Hf3Fe4Ga (R-3m)

Hf3Fe4Ga was built from Hf3Ru4Al (R-3m; itself a constructed crystal) by replacing Ru by Fe, then replacing Al by Ga.

r2SCAN: meta-GGA DFT (our DFT code), gave the structure
HSE06: hybrid DFT (our DFT code), relaxed for itself
PBEsol: plane-wave DFT (VASP), relaxed for itself
MACE-MPA-0: machine-learned potential, relaxed for itself

Computing times, on virtual CPUs of a shared AMD EPYC server
Method | k-points | One run
r2SCAN (our DFT code) | 9×9×9 | 77 s on 1 CPU
r2SCAN (VASP) | 9×9×9 | not given
PBEsol (VASP) | 9×9×9 | not given
r2SCAN+rVV10 (our DFT code) | 9×9×9 | 54 s on 1 CPU
HSE06 (our DFT code) | 9×9×9 | 42 s on 16 CPUs
MACE-MPA-0 | n/a | under 1 s on 1 CPU
One run is the wall time to compute the 8-atom cell from scratch, at fixed geometry with those k-points, plus any analysis of its bands, orbitals and charges, which differs between methods.

The properties listed below are for a state with no moment on Fe. HSE06 tends to make a metal's bands too wide and its moments too large, so a GGA is often nearer to measurement. The density of states is a broadened average over interpolated bands, and can be 20% or more from the value at the Fermi level itself.

The crystal is trigonal (R-3m). Its primitive cell in fractional coordinates:
a, b, c = 4.314, 4.314, 7.491 Å; α, β, γ = 106.73°, 90°, 60°
Ga 0.5 0 0.5
Fe 0.1234 0.7531 0.6297
Fe 0.8766 0.2469 0.3703
Fe 0.3758 0.2485 0.8727
Fe 0.6242 0.7515 0.1273
Hf 0 0 0
Hf 0.2441 0.5118 0.2678
Hf 0.7559 0.4882 0.7322

Property | r2SCAN | HSE06 | PBEsol | MACE-MPA-0
Formation energy (eV/atom) | −0.077 | 0.164 | −0.358 | −0.286
Volume per atom (Å³) | 14.23 | 14.29 | 13.90 | 14.52
Bulk modulus (GPa) | n/a | n/a | n/a | 155
Density of states at E_F (states/eV per atom) | 0.75 | 0.38 | 0.92 | n/a
Highest phonon at Γ (cm⁻¹) | n/a | n/a | n/a | 235

It has no band gap in r2SCAN, and the states at the Fermi level are mainly Fe d. It has none in HSE06 either. In VASP, r2SCAN gives a formation energy of −0.118 eV/atom.

At 0 K, rVV10 in our DFT code finds no imaginary vibration at the zone centre.